Relaxed structures: amorphous Ga80Sn10In5W5 oxide

A learned potential made each cell by melting and quenching, and DFT then relaxed it at 0 K.

A cell of the glass, with its volume free (Ga30In2O62Sn4W2), relaxed in r2SCAN+rVV10:
100
Lattice="10.5857 0 0 0 10.5857 0 0 0 10.5857" pbc="T T T"
O 5.945 2.487 0.023
O 9.092 3.203 0.103
O 2.366 3.887 0.225
O 8.295 9.049 0.34
Ga 0.303 3.722 0.637
O 2.679 8.702 0.627
Sn 7.721 1.677 0.682
Ga 6.462 9.171 0.711
Ga 2.82 2.158 0.972
O 5.947 5.323 0.986
Ga 2.166 5.61 1.206
In 9.321 6.703 1.155
O 6.378 0.293 1.637
Ga 5.705 3.623 1.576
O 0.373 5.331 1.615
Ga 9.697 9.834 1.556
O 3.323 0.49 1.709
O 1.025 2.334 1.66
O 8.984 0.859 2.149
O 4.189 2.713 2.203
O 7.324 2.866 2.253
O 3.473 5.982 2.331
O 6.478 8.223 2.335
Ga 2.486 9.631 2.308
O 9.847 8.217 2.476
Ga 4.9 0.898 2.626
Ga 6.162 6.291 2.564
O 8.053 6.012 2.732
O 0.743 10.3 2.707
Ga 0.364 1.564 3.23
O 5.588 4.483 3.433
O 2.232 8.216 3.417
O 4.503 10.056 3.812
Sn 7.816 1.637 3.86
Ga 3.442 6.84 3.928
Ga 0.451 8.427 3.905
O 9.581 2.681 3.976
O 5.775 1.837 4.086
O 5.281 6.988 4.122
Sn 6.167 8.84 4.241
Ga 8.819 6.361 4.319
O 7.638 10.262 4.513
W 4.721 3.414 4.632
O 0.042 6.675 4.628
O 3.045 4.074 4.673
O 1.225 1.52 4.864
O 10.337 9.479 5.207
O 7.859 7.768 5.324
O 3.787 1.861 5.52
O 8.327 5.139 5.604
O 2.782 6.714 5.618
Ga 3.995 10.574 5.702
O 7.905 2.234 5.8
Ga 9.345 3.515 5.76
Ga 1.175 5.797 5.862
O 0.601 4.062 6.037
O 5.504 4.153 6.046
O 5.171 9.04 5.984
O 2.341 9.681 5.97
Ga 8.666 9.496 6.078
Ga 0.705 0.238 6.164
Ga 2.12 2.803 6.153
Ga 7.927 6.629 6.928
Ga 2.527 8.14 7.033
O 9.57 0.323 7.132
O 1.494 1.477 7.395
O 7.287 10.067 7.387
Ga 7.789 1.443 7.52
O 1.282 6.784 7.481
O 3.147 3.732 7.595
O 4.253 0.115 7.689
O 9.209 8.205 7.652
O 9.126 3.02 7.794
O 9.327 5.669 7.799
O 5.988 2.086 7.927
Ga 5.308 3.809 7.855
Sn 5.634 9.015 7.947
O 6.582 7.136 8.068
O 3.917 7.965 8.277
Ga 2.591 0.493 8.441
Ga 10.396 6.983 8.491
O 1.671 9.431 8.487
O 7.106 4.458 8.601
In 9.071 9.824 9.043
W 8.913 4.284 9.088
Ga 2.898 4.68 9.139
O 4.748 5.028 9.13
O 8.082 1.015 9.44
Ga 5.186 1.224 9.378
O 0.149 4.643 9.513
O 5.687 10.035 9.747
O 3.346 1.486 9.828
Ga 6.324 5.98 9.769
O 2.521 6.293 10.072
Ga 3.781 7.633 10.109
O 8.251 5.859 10.206
O 0.007 7.567 10.189
Ga 1.187 8.987 10.189
O 5.557 7.615 10.497
O 0.008 10.336 10.548

A cell of the glass, with its volume free (Ga30In2O60Sn3W2), relaxed in r2SCAN+rVV10:
97
Lattice="10.4459 0 0 0 10.4459 0 0 0 10.4459" pbc="T T T"
O 1.494 2.236 0.02
O 7.229 2.124 0.065
O 8.195 5.806 0.118
O 9.142 8.476 0.345
O 1.238 9.927 0.347
O 2.71 4.278 0.384
O 3.925 0.808 0.641
Ga 7.3 9.118 0.656
Ga 2.993 9.704 0.798
W 0.805 3.981 0.998
O 6.104 7.777 1.121
Ga 6.153 3.007 1.176
O 9.715 3.129 1.19
Ga 8.526 1.545 1.334
O 0.354 5.688 1.277
O 5.919 4.819 1.358
O 3.882 6.61 1.425
Ga 10.279 9.433 1.48
O 4.273 2.849 1.618
O 7.205 0.088 1.794
Ga 4.022 4.812 1.804
Sn 7.305 6.202 1.841
O 9.747 0.53 2.378
O 3.392 9.175 2.431
O 7.338 2.537 2.638
O 1.528 3.594 2.662
O 8.258 7.811 2.779
O 0.517 8.273 2.768
Ga 4.55 7.719 2.872
O 8.693 5.296 3.037
Ga 6.358 0.224 3.398
O 1.92 0.644 3.48
Ga 9.839 6.9 3.544
In 3.308 2.273 3.645
O 4.007 4.359 3.643
O 5.988 6.505 3.6
Ga 2.042 8.912 3.697
O 5.632 8.997 3.744
Ga 0.219 1.268 3.781
Ga 8.117 3.705 3.824
O 5.137 1.387 4.167
O 9.803 2.93 4.168
O 3.18 7.383 4.15
Ga 0.801 4.102 4.414
O 0.561 5.859 4.633
Sn 7.249 8.083 4.563
Ga 5.232 5.175 4.725
O 7.683 10.114 4.655
O 6.94 4.485 5.08
O 9.085 7.408 5.244
O 1.991 3.018 5.258
O 10.269 0.579 5.447
O 1.411 8.618 5.453
O 7.447 2.182 5.796
Ga 8.504 0.668 5.948
Ga 5.644 1.656 5.939
Ga 2.757 7.181 5.927
O 4.307 5.936 6.165
O 2.763 0.607 6.286
O 6.594 7.755 6.403
Ga 1.12 10.153 6.397
Ga 10.106 6.387 6.48
O 4.462 2.91 6.577
O 9.463 4.586 6.737
Ga 7.63 3.899 6.799
Ga 2.488 2.372 6.957
O 5.678 0.211 7.052
O 1.521 6.296 7.099
O 3.43 8.416 7.319
Ga 5.516 6.607 7.434
Ga 3.993 10.221 7.464
O 8.597 10.41 7.597
O 6.305 4.862 7.68
O 0.718 1.971 7.854
Ga 4.634 4.133 8.036
In 7.638 8.603 8.035
Ga 10.042 3.415 8.13
O 9.309 7.201 8.07
O 8.328 2.754 8.19
O 1.022 9.729 8.202
O 2.745 3.711 8.286
O 3.272 1.156 8.72
Ga 2.159 8.365 8.741
Ga 2.107 5.435 8.773
O 3.987 5.907 8.888
O 6.095 7.425 8.946
Ga 7.885 1.081 9.043
Ga 0.635 0.742 9.399
O 0.339 4.611 9.392
O 6.938 9.935 9.512
O 4.934 3.136 9.616
O 1.365 7.004 9.67
O 3.633 8.682 9.875
Sn 9.82 6.659 9.957
O 9.408 0.83 10.142
W 3.416 2.308 10.21
Ga 4.752 7.168 10.226

A cell of the glass, with its volume free (Ga30In2O62Sn4W2), relaxed in r2SCAN+rVV10:
100
Lattice="10.6936 0 0 0 10.6936 0 0 0 10.6936" pbc="T T T"
O 9.147 7.049 0.049
Ga 6.652 7.992 0.076
O 6.257 6.241 0.153
O 5.63 9.498 0.351
Ga 2.537 2.168 0.49
Ga 4.58 5.14 0.548
O 2.853 6.422 0.495
O 5.925 3.763 0.734
Ga 7.48 4.867 0.65
O 0.845 7.977 0.849
O 6.525 1.048 1.04
O 8.791 3.391 1.036
W 9.796 8.439 1.003
O 2.957 3.84 1.094
O 3.286 8.735 1.284
Ga 1.571 5.07 1.355
O 7.799 8.695 1.424
O 2.318 0.832 1.738
Ga 6.712 10.13 1.998
Ga 6.172 2.545 2.094
O 4.752 5.974 2.236
O 10.029 10.024 2.248
O 10.657 4.863 2.357
Ga 3.367 7.2 2.36
Ga 3.385 10.206 2.449
O 7.601 5.071 2.592
Ga 0.745 0.395 2.703
Sn 9.207 3.611 3.01
O 2.022 6.051 2.985
O 9.819 7.63 2.968
O 5.084 10.057 3.014
O 4.855 2.36 3.3
O 7.666 2.356 3.274
O 10.629 1.968 3.368
Ga 6.134 5.829 3.438
O 1.96 9.817 3.574
O 7.66 10.261 3.638
Ga 0.057 6.172 3.717
Ga 9.184 9.186 3.902
O 3.75 7.638 4.178
O 6.627 7.405 4.267
Ga 7.437 1.182 4.718
O 9.529 4.801 4.708
In 5.353 9.116 4.832
Ga 4.735 3.243 4.879
O 5.123 5.123 4.87
Sn 3.039 5.88 4.962
O 10.409 10.133 5.013
O 2.858 3.908 5.119
Ga 0.038 1.382 5.173
O 1.022 6.425 5.282
O 1.846 0.944 5.504
Ga 2.06 9.819 5.463
O 8.729 8.296 5.593
O 8.947 1.485 5.73
O 6.284 0.136 5.78
O 6.562 2.833 5.755
Ga 7.35 7.111 5.931
O 3.733 9.458 6.204
O 4.156 2.057 6.277
O 0.502 2.825 6.273
Ga 2.353 2.55 6.402
Ga 10.146 4.279 6.387
O 1.175 8.767 6.732
O 5.919 8.161 6.806
Sn 9.921 9.364 6.909
Ga 5.665 1.389 6.996
O 3.084 6.482 6.957
O 7.602 5.768 7.147
Ga 0.862 6.967 7.123
Ga 7.157 3.94 7.17
Ga 4.026 8.031 7.339
O 8.897 3.396 7.51
Ga 9.117 1.465 7.612
O 0.417 5.223 7.628
O 8.314 10.355 7.633
O 0.046 0.373 7.783
O 9.846 7.563 7.883
Ga 6.789 9.424 7.939
O 2.639 3.12 8.187
O 6.056 2.853 8.281
O 5.706 0.135 8.478
Ga 4.357 3.118 8.939
In 2.149 5.059 8.869
Ga 8.593 6.595 8.872
O 1.573 7.168 9.043
O 7.351 8.056 9.058
O 3.935 8.318 9.17
O 4.179 4.878 9.428
O 9.218 1.662 9.47
O 8.424 4.869 9.645
Ga 0.149 0.412 9.661
O 1.739 9.856 9.897
Sn 9.888 3.435 10.08
O 4.061 1.694 10.172
W 2.43 8.24 10.249
Ga 5.479 0.479 10.286
O 0.699 4.716 10.376
O 9.84 9.683 10.383
O 0.822 1.96 10.485

A cell of the glass, with its volume free (Ga31InO62Sn4W2), relaxed in r2SCAN+rVV10:
100
Lattice="10.736 0 0 0 10.736 0 0 0 10.736" pbc="T T T"
Ga 10.449 3.87 0.055
O 9.085 5.169 0.15
Ga 7.45 9.433 0.248
O 9.79 2.149 0.41
O 5.801 10.306 0.392
Ga 3.493 2.099 0.901
O 6.258 5.039 0.891
Ga 2.54 6.914 0.884
O 5.432 2.121 0.969
Sn 9.58 6.962 1.029
Ga 5.712 6.777 1.099
O 7.502 7.677 1.098
O 3.012 8.76 1.149
O 1.057 3.851 1.23
O 0.848 6.567 1.535
Ga 8.713 1.619 1.817
O 8.118 10.519 1.786
O 4.027 6.319 1.937
Ga 5.853 3.58 2.005
O 9.954 8.749 1.967
O 7.729 3.124 2.226
O 3.143 0.724 2.35
O 3.696 3.343 2.374
Ga 0.548 4.91 2.62
Ga 3.348 9.638 2.728
O 9.518 5.881 2.807
O 9.946 0.865 2.982
O 5.081 9.081 3.318
W 9.2 9.709 3.288
Ga 3.772 5.115 3.435
O 10.168 3.558 3.56
O 5.621 4.494 3.647
Ga 3.409 2.011 3.711
Ga 8.393 4.101 3.751
O 1.902 4.968 3.848
O 8.436 8.272 4.122
Ga 0.064 1.968 4.196
Ga 5.843 10.518 4.165
O 5.164 1.503 4.253
O 2.689 8.99 4.313
O 7.687 10.702 4.26
Ga 9.408 6.745 4.503
O 10.6 9.734 4.451
O 1.795 1.717 4.681
O 7.457 2.915 4.858
O 3.671 6.309 4.933
O 8.148 5.516 4.954
Ga 5.581 3.245 5.118
O 3.663 3.407 5.127
O 0.416 6.972 5.161
Ga 8.009 1.312 5.472
Sn 4.406 8.078 5.466
Ga 1.786 5.64 5.608
O 9.808 1.448 5.67
Sn 1.216 8.809 5.658
O 5.307 9.864 5.822
Ga 2.193 2.872 6.119
O 0.636 3.976 6.11
O 2.856 8.242 6.748
O 1.193 10.542 6.655
In 7.093 5.559 6.789
O 5.785 7.248 6.792
O 5.808 3.827 6.875
O 6.995 1.099 6.961
Ga 10.288 0.435 7.178
O 9.143 9.713 7.239
O 8.82 6.921 7.274
Ga 5.347 0.099 7.428
O 2.252 5.679 7.428
O 8.418 4.026 7.453
O 3.481 0.582 7.573
Ga 10.203 3.689 7.554
O 0.48 8.068 7.659
Ga 6.998 2.773 7.897
O 2.405 2.936 7.897
O 9.831 1.943 8.166
Ga 2.165 7.334 8.327
W 9.408 8.224 8.291
Ga 2.006 10.417 8.364
O 5.246 9.407 8.575
Ga 6.057 7.68 8.666
O 5.486 1.597 8.778
Ga 3.653 1.979 8.881
O 6.724 5.903 8.887
Ga 2.233 4.514 9.049
O 0.344 4.265 9.109
O 0.253 10.599 9.1
O 7.734 8.509 9.231
O 2.532 8.92 9.272
O 7.363 2.993 9.744
Ga 9.705 0.996 9.75
O 2.462 6.244 9.878
O 8.012 0.32 10.021
O 10.066 7.757 9.976
O 3.322 3.347 10.167
Ga 7.387 4.786 10.168
O 3.22 0.681 10.282
O 5.06 7.633 10.346
Sn 4.145 9.515 10.324
Ga 6.431 1.334 10.375

A cell of the glass, with its volume free (Ga30In2O62Sn4W2), relaxed in r2SCAN+rVV10:
100
Lattice="10.7405 0 0 0 10.7405 0 0 0 10.7405" pbc="T T T"
O 7.271 9.603 0.383
Ga 0.333 0.843 0.495
O 2.462 4.271 0.482
O 10.369 5.258 0.481
Ga 3.107 7.374 0.51
O 3.77 9.102 0.631
O 9.3 0.444 0.655
O 8.53 3.425 0.83
O 6.609 1.549 0.969
O 3.878 1.469 1.113
Ga 3.943 3.337 1.18
Sn 5.741 8.417 1.217
O 7.695 7.479 1.434
Ga 1.133 5.156 1.487
O 4.59 6.733 1.555
O 1.742 6.914 1.619
O 10.674 9.054 1.69
Sn 8.755 9.347 1.862
O 1.228 1.183 1.998
Ga 5.335 0.824 2.111
In 8.366 1.843 2.117
O 5.673 9.859 2.574
Ga 1.006 8.172 2.847
O 4.253 4.017 2.875
O 1.297 4.181 3.011
O 8.474 0.104 3.191
Ga 0.798 2.382 3.208
Ga 4.56 6.058 3.288
O 9.722 2.721 3.523
O 7.299 2.986 3.684
O 5.039 1.529 3.795
O 8.418 8.395 3.798
O 5.123 7.802 3.926
O 2.288 9.075 3.869
Ga 5.541 3.35 4.21
O 0.106 7.203 4.15
O 8.767 5.452 4.334
O 2.957 6.278 4.271
O 5.811 5.229 4.436
Ga 6.717 8.348 4.59
In 2.667 4.121 4.666
W 8.683 3.788 4.821
O 0.023 0.118 4.925
O 1.603 2.25 4.889
Ga 8.777 10.444 5
Ga 5.278 0.256 5.086
Ga 3.621 8.07 5.086
Ga 9.145 7.318 5.202
O 6.829 10.061 5.216
Ga 1.578 9.929 5.389
Ga 1.09 6.563 5.561
O 4.374 3.445 5.735
O 3.905 9.95 5.785
O 8.763 1.433 5.947
Ga 10.736 1.769 5.87
O 10.155 3.649 5.885
O 7.327 7.129 5.906
O 7.393 3.791 6.197
Ga 5.999 5.839 6.172
O 1.962 8.079 6.219
O 1.734 5.03 6.285
O 9.071 9.154 6.353
O 4.511 7.051 6.463
O 10.211 6.631 6.575
O 5.702 1.153 6.715
O 1.239 10.268 7.257
Sn 7.504 2.009 7.434
Ga 4.362 2.691 7.423
O 0.6 2.207 7.607
Ga 1.031 4.026 7.622
O 6.092 9.039 7.775
Ga 7.941 9.217 7.796
Ga 4.744 10.443 7.786
O 3.457 1.146 7.869
O 5.779 5.608 8.049
Ga 1.828 8.662 8.017
Ga 1.711 0.959 8.302
O 2.884 3.726 8.293
Ga 10.205 6.797 8.4
Sn 4.9 7.484 8.394
O 5.951 2.888 8.46
O 3.565 9.057 8.512
O 7.82 0.3 8.575
O 10.591 4.943 8.706
O 8.6 3.032 8.809
O 8.677 7.824 8.921
O 0.828 7.731 9.137
Ga 6.412 4.426 9.375
O 5.138 0.181 9.647
O 3.365 6.598 9.566
Ga 3.381 4.772 9.679
O 7.954 5.288 9.889
O 1.753 0.311 10.048
O 5.943 7.473 10.116
Ga 6.922 0.423 10.232
W 9.569 3.874 10.204
O 0.087 2.6 10.378
Ga 7.758 7.062 10.354
Ga 3.541 0.056 10.604
O 4.956 4.208 10.556

A cell of the glass, with its volume free (Ga31In3O62Sn4W), relaxed in r2SCAN+rVV10:
101
Lattice="10.8028 0 0 0 10.8028 0 0 0 10.8028" pbc="T T T"
O 5.539 0.466 0.105
Ga 2.434 4.95 0.148
O 1.453 6.541 0.137
Ga 3.886 1.25 0.434
Sn 10.372 2.525 0.393
O 6.138 6.297 0.369
O 9.313 7.476 0.363
Ga 5.511 4.485 0.738
Ga 1.867 8.192 0.767
O 0.442 0.814 0.973
O 4.71 2.744 1.128
O 3.895 5.367 1.163
In 6.666 1.835 1.298
Ga 5.128 7.284 1.526
O 6.971 3.894 1.748
O 3.438 8.09 1.687
O 5.727 9.073 1.697
O 8.805 9.814 1.673
O 0.44 8.787 1.776
Ga 8.658 4.588 1.965
O 10.22 5.772 1.984
O 3.389 0.525 2.159
O 9.987 3.248 2.206
Ga 10.515 10.47 2.194
Ga 9.67 7.586 2.321
O 2.168 3.526 2.463
Ga 3.971 9.599 2.673
O 7.202 0.768 2.918
Ga 0.632 4.531 2.948
O 7.847 7.558 2.903
Sn 7.091 9.477 3.109
Ga 3.109 2.056 3.238
O 5.309 6.345 3.161
In 3.659 5.03 3.332
O 1.817 6.055 3.281
O 10.136 0.375 3.792
O 4.59 3.081 3.809
O 8.363 5 3.784
Ga 6.945 6.187 4.066
O 10.405 8.022 4.054
O 2.656 8.936 4.126
O 5.216 9.664 4.119
Ga 8.386 1.066 4.337
Ga 1.4 7.553 4.28
O 0.305 4.05 4.745
O 2.23 1.72 4.82
O 8.126 9.965 4.768
Ga 9.926 9.546 5.019
Ga 9.274 4.199 5.191
Ga 4.069 8.998 5.384
O 8.788 2.477 5.466
Ga 5.036 3.48 5.547
O 6.134 4.965 5.458
O 7.019 7.398 5.506
O 6.66 1.28 5.62
O 3.244 4.538 5.552
Ga 1.712 3.387 5.8
O 1.3 6.902 6.03
O 0.4 10.384 6.032
O 4.274 7.325 6.091
Ga 1.968 0.515 6.322
O 9.4 5.666 6.308
Ga 5.84 6.384 6.691
Ga 8.426 7.232 6.694
O 3.41 10.124 6.677
O 9.624 8.579 6.791
Sn 2.897 6.077 7.003
W 7.494 1.545 7.173
O 1.943 2.187 7.206
O 5.201 2.732 7.2
O 8.933 0.49 7.276
Ga 0.108 6.079 7.312
O 1.356 4.667 7.49
Ga 10.347 10.056 7.729
O 8.01 3.182 7.903
O 4.631 5.546 7.888
O 7.217 6.617 7.961
O 1.42 10.49 8.205
O 6.543 0.669 8.411
O 2.314 7.336 8.435
Sn 2.951 9.178 8.517
Ga 4.78 3.847 8.563
Ga 1.731 2.869 8.901
O 10.057 6.489 8.854
O 4.819 8.945 8.961
O 0.137 1.974 9.362
O 3.137 3.991 9.488
O 10.224 10.038 9.62
Ga 6.035 10.094 9.585
Ga 7.899 3.523 9.679
O 6.09 3.857 9.849
O 7.473 8.978 9.815
In 7.662 6.818 9.919
Ga 1.07 0.234 10.018
O 2.592 1.433 10.005
O 2.267 9.574 10.439
Ga 10.487 5.949 10.579
O 0.711 4.178 10.703
O 8.769 4.869 10.659
Ga 9.012 9.294 10.718
O 8.406 2.093 10.784
